Relaxed structures from a DFT study of these cases:
- (cyclopentadienyl)tris(dimethylamido)hafnium adsorbed on a full inhibitor layer of ethanethiol (bound by EtSH → C2H5S* + ½ H2; 6.3 per nm²) on bare Ru(0001)
- the reaction HfCp(NMe2)3 → C11H22HfN3* + H* (by C-H scission; HfCp(NMe2)3 = (cyclopentadienyl)tris(dimethylamido)hafnium) at a full inhibitor layer of ethanethiol (bound by EtSH → C2H5S* + ½ H2; 6.3 per nm²) on bare Ru(0001)
- the reaction [C2H5S]* + HfCp(NMe2)3 → NMe2* + [C2H5S]Hf(C5H5)(NMe2)2 (HfCp(NMe2)3 = (cyclopentadienyl)tris(dimethylamido)hafnium) at a full inhibitor layer of ethanethiol (bound by EtSH → C2H5S* + ½ H2; 6.3 per nm²) on bare Ru(0001)
- the reaction HfCp(NMe2)3 → Hf(C5H5)(NMe2)2* + NMe2* (HfCp(NMe2)3 = (cyclopentadienyl)tris(dimethylamido)hafnium) at a full inhibitor layer of ethanethiol (bound by EtSH → C2H5S* + ½ H2; 6.3 per nm²) on bare Ru(0001)
- (cyclopentadienyl)tris(dimethylamido)hafnium adsorbed on a full inhibitor layer of ethanethiol (bound by EtSH → C2H5S* + ½ H2; 6.3 per nm²), less one molecule per cell, on bare Ru(0001)
- the reaction HfCp(NMe2)3 → C11H22HfN3* + H* (by C-H scission; HfCp(NMe2)3 = (cyclopentadienyl)tris(dimethylamido)hafnium) at a full inhibitor layer of ethanethiol (bound by EtSH → C2H5S* + ½ H2; 6.3 per nm²), less one molecule per cell, on bare Ru(0001)
- the reaction [C2H5S]* + HfCp(NMe2)3 → NMe2* + [C2H5S]Hf(C5H5)(NMe2)2 (HfCp(NMe2)3 = (cyclopentadienyl)tris(dimethylamido)hafnium) at a full inhibitor layer of ethanethiol (bound by EtSH → C2H5S* + ½ H2; 6.3 per nm²), less one molecule per cell, on bare Ru(0001)
- the reaction HfCp(NMe2)3 → Hf(C5H5)(NMe2)2* + NMe2* (HfCp(NMe2)3 = (cyclopentadienyl)tris(dimethylamido)hafnium) at a full inhibitor layer of ethanethiol (bound by EtSH → C2H5S* + ½ H2; 6.3 per nm²), less one molecule per cell, on bare Ru(0001)

They can include metastable forms and reference structures, such as a clean host or a free molecule. Learned potentials proposed many of the starting structures, and made any amorphous part.

A slab (C31H73HfN3Ru100S10), relaxed in r2SCAN+rVV10 with the first 50 atoms held:
218
Lattice="13.485 0 0 -6.7425 11.6784 0 0 0 32.5" pbc="T T F"
Ru 0 1.557 6
Ru 2.697 1.557 6
Ru 5.394 1.557 6
Ru 8.091 1.557 6
Ru 10.788 1.557 6
Ru -1.349 3.893 6
Ru 1.348 3.893 6
Ru 4.045 3.893 6
Ru 6.742 3.893 6
Ru 9.439 3.893 6
Ru -2.697 6.229 6
Ru 0 6.229 6
Ru 2.697 6.229 6
Ru 5.394 6.229 6
Ru 8.091 6.229 6
Ru -4.046 8.564 6
Ru -1.349 8.564 6
Ru 1.348 8.564 6
Ru 4.045 8.564 6
Ru 6.742 8.564 6
Ru -5.394 10.9 6
Ru -2.697 10.9 6
Ru 0 10.9 6
Ru 2.697 10.9 6
Ru 5.394 10.9 6
Ru 1.348 0.779 8.126
Ru 4.045 0.779 8.126
Ru 6.742 0.779 8.126
Ru 9.439 0.779 8.126
Ru 12.136 0.779 8.126
Ru 0 3.114 8.126
Ru 2.697 3.114 8.126
Ru 5.394 3.114 8.126
Ru 8.091 3.114 8.126
Ru 10.788 3.114 8.126
Ru -1.349 5.45 8.126
Ru 1.348 5.45 8.126
Ru 4.045 5.45 8.126
Ru 6.742 5.45 8.126
Ru 9.439 5.45 8.126
Ru -2.697 7.786 8.126
Ru 0 7.786 8.126
Ru 2.697 7.786 8.126
Ru 5.394 7.786 8.126
Ru 8.091 7.786 8.126
Ru -4.046 10.121 8.126
Ru -1.349 10.121 8.126
Ru 1.348 10.121 8.126
Ru 4.045 10.121 8.126
Ru 6.742 10.121 8.126
Ru -0.002 1.551 10.229
Ru 2.695 1.554 10.248
Ru 5.394 1.564 10.246
Ru 10.791 1.552 10.242
Ru -1.349 3.893 10.238
Ru 6.744 3.887 10.219
Ru -2.698 6.226 10.245
Ru -0.002 6.227 10.23
Ru 2.699 6.222 10.243
Ru 5.38 6.235 10.239
Ru 8.098 6.217 10.246
Ru -4.042 8.564 10.238
Ru -1.357 8.572 10.239
Ru 1.353 8.56 10.244
Ru 4.046 8.565 10.248
Ru 6.736 8.563 10.233
Ru -5.393 10.902 10.248
Ru -2.699 10.898 10.243
Ru -0.007 10.899 10.234
Ru 5.384 10.901 10.249
Ru 8.09 1.584 10.269
Ru 1.353 3.886 10.251
Ru 4.045 3.89 10.25
Ru 9.427 3.878 10.271
Ru 2.698 10.898 10.254
Ru 1.34 0.778 12.31
Ru 4.012 0.771 12.324
Ru 6.734 0.77 12.304
Ru 9.471 0.771 12.273
Ru 12.103 0.759 12.319
Ru -0.012 3.1 12.3
Ru 2.732 3.139 12.337
Ru 5.402 3.087 12.304
Ru 10.79 3.107 12.313
Ru -1.332 5.437 12.305
Ru 1.356 5.443 12.299
Ru 4.02 5.442 12.331
Ru 6.741 5.467 12.284
Ru 9.462 5.505 12.33
Ru -2.72 7.785 12.318
Ru -0.005 7.78 12.295
Ru 2.722 7.804 12.32
Ru 5.405 7.764 12.315
Ru 8.099 7.79 12.29
Ru -4.03 10.149 12.32
Ru -1.34 10.111 12.31
Ru 1.352 10.109 12.294
Ru 4.005 10.124 12.346
Ru 6.736 10.119 12.295
Ru 8.182 3.08 12.565
S -0.099 1.589 14.028
S 6.647 3.995 13.972
S 0 6.256 14.016
S 6.732 8.612 14.016
S -0.019 10.923 14.023
S 3.527 4.188 14.302
S -3.228 6.579 14.276
S 3.489 8.82 14.285
S -3.274 11.214 14.268
S 9.694 3.013 14.382
H 8.751 0.847 14.871
H 10.516 0.797 14.91
C 9.642 1.368 15.235
H 8.151 6.865 15.347
H 1.313 8.912 15.274
H -5.408 11.448 15.312
H 2.287 1.257 15.44
H 1.39 4.436 15.353
H -4.383 8.358 15.376
H 2.359 5.913 15.463
C 9.133 7.282 15.55
H 2.204 10.415 15.53
C 2.314 0.172 15.553
C 2.377 4.829 15.581
C 2.272 9.33 15.572
H 5.547 0.204 15.814
C -0.467 1.892 15.822
H -1.301 2.595 15.784
C 6.691 4.09 15.802
C -0.36 6.494 15.821
H -1.109 7.281 15.802
C 6.368 8.874 15.816
H -1.728 9.381 15.813
H 5.591 9.637 15.799
C -0.441 11.098 15.82
H -1.708 4.826 15.971
H 6.024 4.92 16.034
H 5.095 7.148 15.969
H 6.845 1.969 16.054
H 7.722 4.359 16.052
H 11.909 0.066 16.159
H 0.41 2.414 16.214
H 5.2 2.591 16.163
H 7.278 9.295 16.25
H 0.56 6.881 16.264
H 0.46 11.471 16.309
C 6.24 2.793 16.426
C -0.879 5.265 16.531
C 5.905 7.622 16.528
C -0.962 9.828 16.451
C 12.688 0.66 16.638
H -0.169 9.104 16.616
C 9.591 1.547 16.743
H -0.106 4.514 16.67
H 6.715 6.907 16.651
H 0.068 0.02 16.786
C 2.703 8.861 16.949
C -3.963 11.439 16.937
C 2.856 4.42 16.96
C -3.877 6.948 16.951
H 2.839 7.777 16.984
H -3.939 10.351 17.046
H 3.785 0.134 17.142
H 8.656 2.003 17.065
H 10.404 2.185 17.097
H 2.89 3.331 17.066
H 9.711 5.87 17.089
H 9.683 0.578 17.244
H 3.862 4.803 17.154
H -2.912 7.411 17.171
H 3.646 9.323 17.25
H -1.414 10.053 17.421
H 6.339 2.839 17.518
H -1.249 5.55 17.521
H 5.534 7.877 17.526
H 12.326 0.962 17.625
H 2.115 0.168 17.706
H 2.19 4.812 17.735
H 8.887 7.316 17.689
H 1.949 9.133 17.695
H 8.661 4.101 18.265
H 0.859 11.393 18.442
H 6.673 5.597 18.52
H 4.279 1.721 18.732
H 5.949 0.176 18.849
C 0.162 11.553 19.278
C 8.671 3.995 19.361
H 4.233 4.293 19.422
H 9.079 3.008 19.59
C 6.834 5.477 19.603
C 4.282 2.098 19.744
H 9.445 0.419 19.795
H 9.368 4.752 19.752
H 0.025 10.572 19.764
N 7.342 4.164 19.926
H 7.547 6.26 19.905
C 4.255 3.461 20.108
H 5.891 5.678 20.112
N 7.413 0.867 20.196
C 8.741 0.473 20.64
C 4.32 1.327 20.93
Hf 6.524 2.576 20.914
H 4.36 0.249 20.986
H 1.984 11.155 21.109
H 9.137 1.184 21.367
C 4.277 3.54 21.519
C 4.316 2.218 22.029
H 4.28 4.445 22.11
H 8.321 4.672 22.489
N 7.495 2.763 22.695
H 4.343 1.942 23.073
H 6.844 0.835 23.234
C 8.221 3.888 23.239
H 9.231 3.591 23.564
C 7.37 1.694 23.664
H 8.356 1.336 23.996
H 7.716 4.316 24.12
H 6.818 2.009 24.564

A slab (C31H73HfN3Ru100S10), relaxed in r2SCAN+rVV10 with the first 50 atoms held:
218
Lattice="13.485 0 0 -6.7425 11.6784 0 0 0 32.5" pbc="T T F"
Ru 0 1.557 6
Ru 2.697 1.557 6
Ru 5.394 1.557 6
Ru 8.091 1.557 6
Ru 10.788 1.557 6
Ru -1.349 3.893 6
Ru 1.348 3.893 6
Ru 4.045 3.893 6
Ru 6.742 3.893 6
Ru 9.439 3.893 6
Ru -2.697 6.229 6
Ru 0 6.229 6
Ru 2.697 6.229 6
Ru 5.394 6.229 6
Ru 8.091 6.229 6
Ru -4.046 8.564 6
Ru -1.349 8.564 6
Ru 1.348 8.564 6
Ru 4.045 8.564 6
Ru 6.742 8.564 6
Ru -5.394 10.9 6
Ru -2.697 10.9 6
Ru 0 10.9 6
Ru 2.697 10.9 6
Ru 5.394 10.9 6
Ru 1.348 0.779 8.126
Ru 4.045 0.779 8.126
Ru 6.742 0.779 8.126
Ru 9.439 0.779 8.126
Ru 12.136 0.779 8.126
Ru 0 3.114 8.126
Ru 2.697 3.114 8.126
Ru 5.394 3.114 8.126
Ru 8.091 3.114 8.126
Ru 10.788 3.114 8.126
Ru -1.349 5.45 8.126
Ru 1.348 5.45 8.126
Ru 4.045 5.45 8.126
Ru 6.742 5.45 8.126
Ru 9.439 5.45 8.126
Ru -2.697 7.786 8.126
Ru 0 7.786 8.126
Ru 2.697 7.786 8.126
Ru 5.394 7.786 8.126
Ru 8.091 7.786 8.126
Ru -4.046 10.121 8.126
Ru -1.349 10.121 8.126
Ru 1.348 10.121 8.126
Ru 4.045 10.121 8.126
Ru 6.742 10.121 8.126
Ru 10.796 1.549 10.232
Ru -0.002 1.554 10.228
Ru 2.697 1.553 10.246
Ru 5.389 1.567 10.249
Ru -1.351 3.904 10.236
Ru 1.357 3.891 10.243
Ru 6.743 3.89 10.221
Ru -0.002 6.232 10.23
Ru 2.7 6.226 10.247
Ru 5.382 6.231 10.245
Ru -4.044 8.564 10.243
Ru -1.361 8.572 10.241
Ru 1.351 8.562 10.245
Ru 6.737 8.562 10.234
Ru -5.395 10.9 10.249
Ru -2.7 10.898 10.246
Ru -0.005 10.901 10.236
Ru 2.7 10.887 10.239
Ru 5.383 10.901 10.24
Ru 8.091 1.577 10.265
Ru 4.046 3.891 10.25
Ru 9.423 3.887 10.272
Ru -2.699 6.229 10.251
Ru 8.097 6.219 10.251
Ru 4.047 8.562 10.251
Ru 1.346 0.779 12.303
Ru 4.007 0.773 12.328
Ru 6.722 0.766 12.305
Ru 9.474 0.768 12.291
Ru 12.137 0.763 12.305
Ru -0.005 3.116 12.281
Ru 2.728 3.139 12.323
Ru 5.4 3.093 12.314
Ru 10.819 3.143 12.294
Ru -1.333 5.444 12.311
Ru 4.014 5.445 12.339
Ru 6.742 5.449 12.291
Ru 1.356 5.451 12.297
Ru 9.46 5.505 12.346
Ru -2.723 7.784 12.326
Ru -0.005 7.789 12.29
Ru 2.717 7.812 12.329
Ru 5.4 7.761 12.314
Ru 8.095 7.788 12.296
Ru -4.033 10.15 12.323
Ru -1.345 10.112 12.312
Ru 1.347 10.119 12.299
Ru 4.013 10.117 12.336
Ru 6.729 10.115 12.295
Ru 8.155 3.083 12.536
S -0.1 1.636 14.017
S 6.646 3.993 14.015
S 0.001 6.286 14.014
S 6.717 8.608 14.022
S -0.052 10.95 14.037
S 9.653 2.177 14.055
S 3.469 4.165 14.297
S -3.242 6.586 14.305
S 3.471 8.864 14.295
S -3.348 11.233 14.292
H 1.278 4.318 15.254
H -4.399 8.424 15.297
H 1.319 9.089 15.322
H -5.526 11.43 15.293
H 2.152 1.246 15.449
H 8.162 6.922 15.431
H 2.248 10.586 15.423
H 2.233 5.782 15.546
C 2.19 0.161 15.556
H -1.375 2.756 15.634
C 2.25 4.693 15.569
C 9.145 7.368 15.561
C 2.294 9.506 15.561
H 11.557 0.231 15.747
H 8.037 1.883 15.712
H 5.551 0.377 15.783
C -0.643 1.958 15.757
C 9.11 2.021 15.803
C 6.425 4.336 15.817
H 5.674 5.127 15.787
C -0.32 6.644 15.804
H -1.052 7.448 15.753
C 6.381 8.974 15.811
H 5.612 9.742 15.754
C -0.447 11.26 15.83
H -1.781 9.587 15.985
H 9.367 4.141 16.109
H -1.728 5.058 16.087
H 5.062 7.309 16.131
H 9.551 1.089 16.16
H 5.086 2.696 16.186
H 7.367 4.762 16.162
H 0.617 7.037 16.204
H 7.302 9.413 16.203
H 0.225 2.35 16.292
H 0.472 11.647 16.276
C 12.257 0.732 16.423
C -0.85 5.466 16.589
C 5.914 7.786 16.62
C -0.964 10.037 16.554
H 13.034 0.017 16.693
C 5.949 3.173 16.657
C 9.492 3.208 16.662
H -0.11 4.678 16.7
H -0.182 9.295 16.701
H 6.72 2.424 16.824
H 6.701 7.046 16.759
H 2.716 3.079 16.943
C 2.649 4.171 16.936
C -4.121 11.43 16.95
H 10.535 3.152 16.977
C -3.815 7.182 16.972
C 2.742 9.141 16.964
H -4.024 10.345 17.042
H -2.841 7.657 17.104
H 2.847 8.059 17.085
H 3.583 0.194 17.215
H 3.619 4.567 17.241
H 9.772 6.128 17.237
H 3.704 9.598 17.209
H 11.728 1.011 17.341
H -1.352 10.314 17.54
H 8.87 3.238 17.563
H 5.655 3.544 17.642
H -1.148 5.795 17.589
H 5.597 8.119 17.613
H 1.889 0.091 17.69
H 1.916 4.473 17.692
H 8.979 7.643 17.687
H 2.01 9.495 17.697
H 9.236 0.766 18.292
H 5.472 0.783 18.448
H 7.599 5.433 18.393
H 7.615 0.218 18.726
H 5.176 5.63 18.698
C 8.56 0.57 19.138
H 3.927 2.853 19.114
C 5.19 1.058 19.454
H 10.308 2.543 19.531
C 7.675 5.21 19.468
H 8.569 4.598 19.612
H 2.27 11.421 19.709
C 4.378 2.158 19.805
C 5.331 5.387 19.763
N 8.386 1.75 19.958
N 6.484 4.539 19.957
H 7.839 6.168 19.986
H 4.421 4.918 20.139
H 5.454 6.348 20.286
C 9.696 2.22 20.388
C 5.587 0.405 20.647
Hf 6.707 2.661 20.735
H -0.519 11.213 20.714
H 10.255 1.423 20.9
H 9.607 3.06 21.079
C 4.283 2.198 21.214
C 5.027 1.111 21.737
H 3.745 2.932 21.797
N 7.415 3.167 22.58
H 6.948 5.206 22.608
H 5.153 0.873 22.782
H 8.026 1.18 22.9
C 7.326 4.431 23.276
C 7.943 2.128 23.44
H 8.311 4.751 23.65
H 8.95 2.383 23.805
H 6.657 4.375 24.15
H 7.31 1.958 24.325

A slab (C20H50Ru100S10), relaxed in r2SCAN+rVV10 with the first 50 atoms held:
180
Lattice="13.485 0 0 -6.7425 11.6784 0 0 0 25" pbc="T T F"
Ru 0 1.557 6
Ru 2.697 1.557 6
Ru 5.394 1.557 6
Ru 8.091 1.557 6
Ru 10.788 1.557 6
Ru -1.349 3.893 6
Ru 1.348 3.893 6
Ru 4.045 3.893 6
Ru 6.742 3.893 6
Ru 9.439 3.893 6
Ru -2.697 6.229 6
Ru 0 6.229 6
Ru 2.697 6.229 6
Ru 5.394 6.229 6
Ru 8.091 6.229 6
Ru -4.046 8.564 6
Ru -1.349 8.564 6
Ru 1.348 8.564 6
Ru 4.045 8.564 6
Ru 6.742 8.564 6
Ru -5.394 10.9 6
Ru -2.697 10.9 6
Ru 0 10.9 6
Ru 2.697 10.9 6
Ru 5.394 10.9 6
Ru 1.348 0.779 8.126
Ru 4.045 0.779 8.126
Ru 6.742 0.779 8.126
Ru 9.439 0.779 8.126
Ru 12.136 0.779 8.126
Ru 0 3.114 8.126
Ru 2.697 3.114 8.126
Ru 5.394 3.114 8.126
Ru 8.091 3.114 8.126
Ru 10.788 3.114 8.126
Ru -1.349 5.45 8.126
Ru 1.348 5.45 8.126
Ru 4.045 5.45 8.126
Ru 6.742 5.45 8.126
Ru 9.439 5.45 8.126
Ru -2.697 7.786 8.126
Ru 0 7.786 8.126
Ru 2.697 7.786 8.126
Ru 5.394 7.786 8.126
Ru 8.091 7.786 8.126
Ru -4.046 10.121 8.126
Ru -1.349 10.121 8.126
Ru 1.348 10.121 8.126
Ru 4.045 10.121 8.126
Ru 6.742 10.121 8.126
Ru 10.797 1.548 10.234
Ru -0.002 1.553 10.228
Ru 2.698 1.553 10.246
Ru 5.391 1.568 10.249
Ru -1.352 3.904 10.237
Ru 1.357 3.891 10.243
Ru 6.743 3.89 10.222
Ru -0.002 6.231 10.229
Ru 2.701 6.224 10.246
Ru 5.384 6.232 10.245
Ru -4.044 8.565 10.244
Ru -1.361 8.572 10.24
Ru 1.351 8.562 10.243
Ru 6.737 8.561 10.234
Ru -5.394 10.9 10.249
Ru -2.7 10.898 10.247
Ru -0.005 10.9 10.235
Ru 2.701 10.888 10.239
Ru 5.383 10.902 10.239
Ru 8.092 1.577 10.265
Ru 4.047 3.89 10.251
Ru 9.423 3.886 10.275
Ru -2.699 6.228 10.25
Ru 8.097 6.218 10.252
Ru 4.048 8.562 10.251
Ru 1.347 0.78 12.302
Ru 4.01 0.774 12.329
Ru 6.723 0.765 12.303
Ru 9.474 0.765 12.293
Ru 12.139 0.763 12.306
Ru -0.006 3.116 12.28
Ru 2.727 3.14 12.326
Ru 5.402 3.093 12.317
Ru 10.816 3.14 12.299
Ru -1.334 5.444 12.31
Ru 4.015 5.445 12.337
Ru 6.744 5.447 12.294
Ru 1.356 5.452 12.296
Ru 9.461 5.505 12.348
Ru -2.722 7.785 12.324
Ru -0.005 7.789 12.287
Ru 2.717 7.811 12.326
Ru 5.401 7.761 12.316
Ru 8.096 7.789 12.296
Ru -1.345 10.112 12.311
Ru 1.347 10.116 12.297
Ru 4.014 10.116 12.336
Ru 6.73 10.117 12.293
Ru -4.033 10.152 12.325
Ru 8.155 3.081 12.541
S -0.098 1.637 14.016
S 6.643 3.99 14.024
S -0.002 6.29 14.012
S 6.72 8.613 14.019
S -0.046 10.945 14.032
S 9.655 2.171 14.066
S 3.466 4.179 14.296
S -3.24 6.595 14.304
S 3.474 8.858 14.29
S -3.338 11.241 14.295
H 1.289 4.346 15.274
H -4.397 8.433 15.294
H 1.318 9.086 15.311
H -5.503 11.458 15.32
H 2.175 1.279 15.432
H 8.161 6.931 15.417
H 2.26 10.574 15.433
H 2.231 5.831 15.49
C 2.216 0.196 15.561
H -1.365 2.769 15.631
C 2.26 4.744 15.563
C 9.143 7.376 15.555
C 2.296 9.493 15.558
H 11.543 0.252 15.747
H 8.028 1.973 15.732
H -1.05 7.469 15.743
H 5.58 0.394 15.772
C -0.639 1.965 15.754
C 9.103 2.091 15.822
C 6.391 4.304 15.833
H 5.645 5.099 15.797
C -0.319 6.665 15.799
C 6.381 8.96 15.812
H 5.613 9.73 15.762
C -0.424 11.273 15.822
H 9.396 4.219 16.012
H -1.781 9.623 16.021
H 5.056 2.644 16.116
H -1.727 5.082 16.096
H 5.063 7.289 16.09
H 9.526 1.172 16.231
H 7.327 4.718 16.206
H 0.619 7.059 16.195
H 7.301 9.392 16.212
H 0.233 2.352 16.289
H 0.5 11.659 16.256
C 12.254 0.743 16.42
C 5.882 3.129 16.64
C 9.507 3.315 16.616
C -0.848 5.492 16.593
C 5.907 7.759 16.599
C -0.947 10.067 16.567
H 13.025 0.019 16.681
H -0.109 4.703 16.707
H 6.694 7.02 16.736
H -0.175 9.313 16.71
H 6.651 2.389 16.848
H 10.548 3.259 16.934
C 2.676 4.293 16.95
H 2.772 3.205 17.007
C -3.832 7.184 16.971
C 2.739 9.103 16.956
C -4.079 11.496 16.959
H -2.853 7.647 17.112
H 2.832 8.019 17.062
H -3.971 10.414 17.07
H 3.622 0.276 17.21
H 3.634 4.73 17.237
H 9.739 6.13 17.239
H 3.706 9.546 17.205
H 11.735 1.024 17.342
H 8.888 3.413 17.514
H 5.507 3.488 17.603
H -1.143 5.827 17.592
H 5.574 8.078 17.592
H -1.306 10.369 17.556
H 1.928 0.162 17.694
H 1.935 4.608 17.691
H 8.961 7.655 17.678
H 2.012 9.456 17.694

A slab (C20H50Ru100S10), relaxed in r2SCAN+rVV10 with the first 50 atoms held:
180
Lattice="13.485 0 0 -6.7425 11.6784 0 0 0 25" pbc="T T F"
Ru 0 1.557 6
Ru 2.697 1.557 6
Ru 5.394 1.557 6
Ru 8.091 1.557 6
Ru 10.788 1.557 6
Ru -1.349 3.893 6
Ru 1.348 3.893 6
Ru 4.045 3.893 6
Ru 6.742 3.893 6
Ru 9.439 3.893 6
Ru -2.697 6.229 6
Ru 0 6.229 6
Ru 2.697 6.229 6
Ru 5.394 6.229 6
Ru 8.091 6.229 6
Ru -4.046 8.564 6
Ru -1.349 8.564 6
Ru 1.348 8.564 6
Ru 4.045 8.564 6
Ru 6.742 8.564 6
Ru -5.394 10.9 6
Ru -2.697 10.9 6
Ru 0 10.9 6
Ru 2.697 10.9 6
Ru 5.394 10.9 6
Ru 1.348 0.779 8.126
Ru 4.045 0.779 8.126
Ru 6.742 0.779 8.126
Ru 9.439 0.779 8.126
Ru 12.136 0.779 8.126
Ru 0 3.114 8.126
Ru 2.697 3.114 8.126
Ru 5.394 3.114 8.126
Ru 8.091 3.114 8.126
Ru 10.788 3.114 8.126
Ru -1.349 5.45 8.126
Ru 1.348 5.45 8.126
Ru 4.045 5.45 8.126
Ru 6.742 5.45 8.126
Ru 9.439 5.45 8.126
Ru -2.697 7.786 8.126
Ru 0 7.786 8.126
Ru 2.697 7.786 8.126
Ru 5.394 7.786 8.126
Ru 8.091 7.786 8.126
Ru -4.046 10.121 8.126
Ru -1.349 10.121 8.126
Ru 1.348 10.121 8.126
Ru 4.045 10.121 8.126
Ru 6.742 10.121 8.126
Ru 10.796 1.547 10.231
Ru 0 1.554 10.229
Ru -1.343 3.904 10.243
Ru 4.056 3.884 10.242
Ru 6.746 3.888 10.215
Ru 0.002 6.226 10.216
Ru 5.393 6.232 10.225
Ru -4.042 8.562 10.244
Ru -1.361 8.571 10.234
Ru 1.356 8.553 10.246
Ru 6.742 8.563 10.227
Ru -5.394 10.897 10.247
Ru -2.698 10.898 10.248
Ru -0.003 10.9 10.232
Ru 2.703 10.891 10.237
Ru 5.385 10.898 10.235
Ru 2.7 1.551 10.253
Ru 5.396 1.562 10.251
Ru 8.091 1.577 10.265
Ru 1.353 3.912 10.269
Ru 9.424 3.883 10.275
Ru -2.698 6.225 10.251
Ru 2.682 6.216 10.267
Ru 8.101 6.214 10.251
Ru 4.047 8.561 10.251
Ru 1.344 0.765 12.299
Ru 4.011 0.765 12.333
Ru 6.722 0.76 12.303
Ru 9.471 0.769 12.294
Ru 12.14 0.759 12.295
Ru -0.022 3.101 12.294
Ru 2.746 3.09 12.309
Ru 5.387 3.085 12.319
Ru 10.814 3.131 12.302
Ru -1.335 5.435 12.305
Ru 4.043 5.449 12.292
Ru 6.737 5.444 12.283
Ru 9.471 5.501 12.349
Ru -2.72 7.785 12.325
Ru -0.003 7.809 12.276
Ru 2.724 7.832 12.339
Ru 5.407 7.758 12.303
Ru 8.1 7.782 12.293
Ru -4.032 10.145 12.326
Ru -1.341 10.102 12.307
Ru 1.351 10.122 12.291
Ru 4.02 10.113 12.332
Ru 6.732 10.106 12.293
Ru 8.147 3.086 12.548
Ru 1.408 5.426 12.549
S -0.11 1.603 14.019
S 6.608 3.999 14.008
S -0.094 6.363 13.981
S 6.73 8.591 14.016
S -0.049 10.935 14.031
S 9.62 2.164 14.085
S 2.899 4.638 14.117
S -3.238 6.594 14.315
S 3.497 8.884 14.305
S -3.342 11.235 14.297
H -5.501 11.502 15.325
H 8.168 6.936 15.443
H -4.364 8.424 15.352
H 1.359 9.091 15.364
H 2.233 10.623 15.352
H 2.211 1.295 15.458
C 2.228 0.21 15.57
H -1.428 2.658 15.631
H 2.783 6.476 15.62
C 9.159 7.359 15.584
C 2.324 9.557 15.557
H 11.494 0.143 15.667
C 3.177 5.465 15.749
H 5.656 9.787 15.712
H 5.541 0.328 15.789
C -0.698 1.86 15.752
H 7.967 2.023 15.77
C 9.051 2.031 15.845
C 6.553 4.308 15.83
H 4.259 5.548 15.796
C -0.218 6.48 15.808
C 6.436 9.035 15.794
C -0.449 11.219 15.825
H 6.103 5.297 15.887
H 4.874 2.969 16.016
H -1.768 5.027 15.997
H -0.897 7.319 15.954
H -1.759 9.52 15.951
H -0.145 4.356 16.089
H 7.36 9.506 16.135
H 9.385 1.049 16.187
H 9.599 4.093 16.164
H 7.581 4.402 16.169
H 0.769 6.753 16.186
H 0.156 2.234 16.323
H 5.114 7.419 16.263
H 0.464 11.608 16.279
C 12.179 0.624 16.372
C -0.765 5.198 16.385
C -0.958 9.982 16.532
C 5.754 3.269 16.59
C 9.581 3.152 16.717
C 5.994 7.901 16.689
H -0.165 9.253 16.687
H 6.203 11.583 16.653
H 6.336 2.371 16.794
H 6.775 7.16 16.841
H 2.946 3.683 16.953
H 1.546 4.749 16.991
C 2.63 4.727 16.951
C -3.796 7.118 16.986
C 2.81 9.302 16.971
C -4.078 11.475 16.963
H 10.597 2.955 17.057
H -2.792 7.529 17.11
H -3.99 10.389 17.051
H 3.632 0.23 17.226
H 9.729 6.055 17.232
H 2.924 8.235 17.177
H 3.775 9.78 17.155
H 11.625 0.888 17.28
H 5.42 3.676 17.548
H -0.804 5.244 17.478
H -1.358 10.253 17.514
H 8.953 3.277 17.605
H 1.932 0.138 17.702
H 9.04 7.608 17.721
H 5.718 8.298 17.672
H 2.094 9.708 17.694
H 3.012 5.193 17.865
